Relaxed structures: Fd-3m ZnGa2O4(111) on Pn-3m Cu2O(111)

2 cells of ZnGa2O4(111) on 2 of Cu2O(111), with [1-10] along [10-1]; the film is strained by +1.9% and +1.9% in the plane and −1.1% along its normal. The learned potential PET-MAD placed the film on the substrate, for up to three pairs of terminations. DFT then relaxed up to 6 Å on each side of the interface, with the rest of the substrate held and the rest of the film rigid, and the same atoms of each slab alone.

The interface (72 Cu, 32 Ga, 100 O and 16 Zn atoms), relaxed in r2SCAN+rVV10:
220
Lattice="5.996 0 0 0 10.3853 0 0 0 53.76" pbc="T T F"
O 2.998 1.244 6.861
O 0.001 6.436 6.861
Cu 1.519 0.443 7.515
Cu 4.487 0.474 7.531
Cu 2.973 2.923 7.527
Cu 4.517 5.636 7.515
Cu 1.489 5.667 7.531
Cu 5.971 8.116 7.527
Cu 0.065 2.376 7.744
Cu 3.063 7.569 7.744
O 2.997 4.708 8.017
O 5.995 9.9 8.017
O 5.98 3.453 9.306
O 2.982 8.646 9.306
Cu 3.002 4.97 9.856
Cu 5.988 5.177 9.885
Cu 0.004 10.162 9.856
Cu 2.99 10.37 9.885
Cu 1.473 2.617 9.978
Cu 4.5 2.603 9.972
Cu 1.502 7.796 9.972
Cu 4.471 7.809 9.978
O 2.985 1.713 10.492
O 5.983 6.906 10.492
O 0 0 11.69
O 2.998 5.193 11.69
Cu 0 1.731 12.302
Cu 2.998 1.731 12.302
Cu 1.499 4.327 12.302
Cu 4.497 4.327 12.302
Cu 0 6.923 12.302
Cu 2.998 6.923 12.302
Cu 1.499 9.52 12.302
Cu 4.497 9.52 12.302
O 0 3.462 12.914
O 2.998 8.654 12.914
O 2.998 1.731 14.138
O 0 6.923 14.138
Cu 1.499 0.865 14.75
Cu 4.497 0.865 14.75
Cu 0 3.462 14.75
Cu 2.998 3.462 14.75
Cu 1.499 6.058 14.75
Cu 4.497 6.058 14.75
Cu 0 8.654 14.75
Cu 2.998 8.654 14.75
O 0 0 15.362
O 2.998 5.193 15.362
O 0 3.462 16.586
O 2.998 8.654 16.586
Cu 0 0 17.198
Cu 2.998 0 17.198
Cu 1.499 2.596 17.198
Cu 4.497 2.596 17.198
Cu 0 5.193 17.198
Cu 2.998 5.193 17.198
Cu 1.499 7.789 17.198
Cu 4.497 7.789 17.198
O 2.998 1.731 17.81
O 0 6.923 17.81
O 0 0 19.034
O 2.998 5.193 19.034
Cu 0 1.731 19.646
Cu 2.998 1.731 19.646
Cu 1.499 4.327 19.646
Cu 4.497 4.327 19.646
Cu 0 6.923 19.646
Cu 2.998 6.923 19.646
Cu 1.499 9.52 19.646
Cu 4.497 9.52 19.646
O 0 3.462 20.258
O 2.998 8.654 20.258
O 2.998 1.731 21.482
O 0 6.923 21.482
Cu 1.499 0.865 22.094
Cu 4.497 0.865 22.094
Cu 0 3.462 22.094
Cu 2.998 3.462 22.094
Cu 1.499 6.058 22.094
Cu 4.497 6.058 22.094
Cu 0 8.654 22.094
Cu 2.998 8.654 22.094
O 2.998 5.201 22.745
O 5.995 10.377 22.671
O 0.034 3.719 23.924
O 2.958 8.387 23.917
Cu 1.514 2.676 24.22
Cu 2.982 10.202 24.238
Cu 4.553 2.694 24.336
O 3.038 1.654 24.452
Cu 5.85 10.17 24.477
Cu 2.88 5.204 24.61
Cu 5.964 5.355 24.785
Cu 1.43 7.679 24.751
Cu 4.462 7.67 24.759
O 5.942 6.985 25.662
Cu 2.621 1.533 26.258
O 5.838 10.189 26.281
Cu 0.002 1.647 26.485
O 2.776 5.125 26.457
Cu 1.604 9.598 26.57
Cu 4.345 4.209 26.657
Cu 2.997 6.926 26.792
O 5.867 3.35 27.155
O 3.105 8.714 27.183
Cu 0.157 7.049 27.544
Cu 1.434 4.36 27.688
Cu 4.786 9.585 27.75
Ga 2.139 1.248 28.41
Zn 5.13 2.95 29.075
Zn 2.197 8.198 29.069
O 0.525 7.245 29.368
O 0.768 1.959 29.539
O 3.495 1.994 29.544
O 2.071 4.617 29.525
O 3.718 7.213 29.545
O 2.092 10.084 29.539
O 5.111 4.769 29.557
O 5.058 9.87 29.612
Ga 0.58 5.537 30.522
Ga 3.628 5.553 30.47
Ga 5.087 8.092 30.544
Ga 0.598 0.335 30.689
Ga 3.614 0.342 30.717
Ga 2.114 2.973 30.695
O 5.161 6.433 31.601
O 2.117 1.222 31.675
O 3.466 3.913 31.731
O 2.099 6.222 31.673
O 0.465 9.068 31.716
O 5.119 1.058 31.764
O 0.761 3.889 31.753
O 3.746 9.086 31.767
Zn 2.111 8.089 32.348
Zn 5.106 2.989 32.366
Ga 2.117 4.713 32.961
Ga 5.115 9.837 32.994
Zn 2.119 1.224 33.65
Zn 5.122 6.404 33.564
O 0.476 0.268 34.215
O 3.764 0.271 34.217
O 2.124 3.113 34.217
O 0.766 5.464 34.217
O 3.474 5.46 34.215
O 5.122 8.305 34.217
O 5.121 2.949 34.316
O 2.123 8.142 34.316
Ga 5.121 1.217 35.346
Ga 0.622 3.814 35.345
Ga 3.619 3.812 35.347
Ga 2.123 6.41 35.346
Ga 0.621 9.005 35.347
Ga 3.62 9.007 35.345
O 2.119 4.677 36.376
O 5.117 9.87 36.376
O 0.478 2.163 36.475
O 3.768 2.166 36.476
O 5.117 4.514 36.475
O 0.77 7.359 36.476
O 3.476 7.355 36.475
O 2.119 9.706 36.475
Zn 2.123 1.218 37.097
Zn 5.121 6.411 37.097
Ga 5.12 2.948 37.721
Ga 2.122 8.141 37.721
Zn 2.121 4.678 38.344
Zn 5.119 9.871 38.344
O 5.122 1.382 38.967
O 0.476 3.729 38.965
O 3.764 3.733 38.967
O 2.124 6.574 38.967
O 0.766 8.926 38.967
O 3.474 8.922 38.965
O 2.123 1.218 39.066
O 5.121 6.411 39.066
Ga 0.621 2.081 40.097
Ga 3.62 2.083 40.095
Ga 5.121 4.679 40.096
Ga 0.622 7.276 40.095
Ga 3.619 7.274 40.097
Ga 2.123 9.872 40.096
O 5.117 2.946 41.126
O 2.119 8.139 41.126
O 0.77 0.435 41.226
O 3.476 0.432 41.225
O 2.119 2.783 41.225
O 0.478 5.625 41.225
O 3.768 5.628 41.226
O 5.117 7.976 41.225
Zn 2.123 4.691 41.922
Zn 5.121 9.86 41.859
Ga 2.123 1.266 42.46
Ga 5.12 6.361 42.489
Zn 5.121 3.005 43.084
Zn 2.122 8.082 43.054
O 0.736 1.976 43.679
O 3.51 1.976 43.676
O 5.119 4.854 43.722
O 0.489 7.226 43.675
O 3.755 7.226 43.676
O 2.122 9.98 43.709
O 2.122 4.655 43.857
O 5.12 9.859 43.974
Ga 0.695 0.415 44.792
Ga 3.551 0.415 44.789
Ga 5.12 8.014 44.758
Ga 2.122 2.988 45.016
Ga 0.629 5.493 44.991
Ga 3.614 5.492 44.992
O 2.124 1.184 45.807
O 5.12 6.454 45.822
O 2.122 6.283 45.9
O 0.729 3.843 45.952
O 3.515 3.842 45.953
O 5.123 1.098 46.113
O 0.546 9.107 46.147
Zn 5.12 3.051 46.225
Zn 2.123 8.043 46.222
O 3.703 9.106 46.152
Ga 5.123 9.879 46.916

The strained slab of Fd-3m ZnGa2O4(111) alone (32 Ga, 64 O and 16 Zn atoms), relaxed in r2SCAN+rVV10:
112
Lattice="5.996 0 0 0 10.3853 0 0 0 32" pbc="T T F"
Ga 2.123 1.219 6.813
Zn 5.121 3.045 7.492
Zn 2.122 8.043 7.516
O 0.697 1.985 7.555
O 3.547 1.986 7.556
O 2.123 9.995 7.606
O 5.121 4.801 7.824
O 0.521 7.242 7.779
O 3.724 7.242 7.78
O 2.122 4.63 7.892
O 5.12 9.9 7.908
Ga 0.616 5.589 8.74
Ga 3.629 5.588 8.739
Ga 5.121 8.098 8.716
Ga 0.549 0.287 8.932
Ga 3.695 0.287 8.933
Ga 2.123 3.08 8.974
O 2.122 1.236 9.746
O 5.12 6.432 9.868
O 5.12 1.112 10.007
O 0.756 3.871 10.045
O 3.49 3.872 10.045
O 2.123 6.233 10.003
O 0.509 9.112 10.042
O 3.736 9.113 10.043
Zn 2.123 8.085 10.643
Zn 5.12 3.008 10.672
Ga 2.122 4.731 11.242
Ga 5.121 9.825 11.267
Zn 5.12 6.402 11.809
Zn 2.122 1.231 11.874
O 0.478 0.271 12.495
O 3.766 0.274 12.496
O 2.126 3.116 12.497
O 0.768 5.467 12.496
O 3.476 5.463 12.495
O 5.124 8.308 12.497
O 5.123 2.952 12.595
O 2.125 8.145 12.595
Ga 5.123 1.22 13.626
Ga 0.624 3.817 13.625
Ga 3.621 3.815 13.626
Ga 2.125 6.413 13.626
Ga 0.623 9.008 13.626
Ga 3.622 9.01 13.625
O 2.122 4.68 14.655
O 5.12 9.873 14.655
O 0.48 2.166 14.754
O 3.77 2.169 14.755
O 5.119 4.517 14.754
O 0.772 7.362 14.755
O 3.478 7.358 14.754
O 2.121 9.709 14.754
Zn 2.125 1.221 15.376
Zn 5.123 6.414 15.376
Ga 5.122 2.951 16.001
Ga 2.124 8.144 16.001
Zn 2.123 4.681 16.623
Zn 5.121 9.874 16.623
O 5.124 1.385 17.247
O 0.478 3.732 17.245
O 3.766 3.736 17.246
O 2.126 6.577 17.247
O 0.768 8.929 17.246
O 3.476 8.925 17.245
O 2.125 1.221 17.346
O 5.123 6.414 17.346
Ga 0.623 2.084 18.376
Ga 3.622 2.087 18.375
Ga 5.123 4.682 18.375
Ga 0.624 7.279 18.375
Ga 3.621 7.277 18.376
Ga 2.125 9.875 18.375
O 5.12 2.949 19.405
O 2.122 8.142 19.405
O 0.772 0.438 19.505
O 3.478 0.435 19.504
O 2.121 2.786 19.504
O 0.48 5.628 19.504
O 3.77 5.631 19.505
O 5.119 7.979 19.504
Zn 5.123 9.863 20.139
Zn 2.125 4.694 20.201
Ga 2.125 1.27 20.74
Ga 5.122 6.364 20.768
Zn 2.124 8.085 21.333
Zn 5.123 3.008 21.364
O 0.738 1.979 21.958
O 3.512 1.979 21.956
O 5.121 4.857 22.001
O 0.491 7.229 21.955
O 3.757 7.229 21.955
O 2.124 9.983 21.989
O 2.124 4.658 22.136
O 5.122 9.862 22.254
Ga 5.122 8.017 23.038
Ga 0.697 0.418 23.071
Ga 3.553 0.418 23.069
Ga 2.124 2.991 23.295
Ga 0.632 5.496 23.27
Ga 3.616 5.495 23.271
O 2.126 1.187 24.087
O 5.122 6.457 24.102
O 0.732 3.846 24.231
O 3.517 3.845 24.233
O 2.124 6.287 24.179
O 5.125 1.101 24.392
O 0.548 9.11 24.426
O 3.705 9.109 24.431
Zn 5.123 3.054 24.504
Zn 2.125 8.046 24.502
Ga 5.125 9.882 25.196
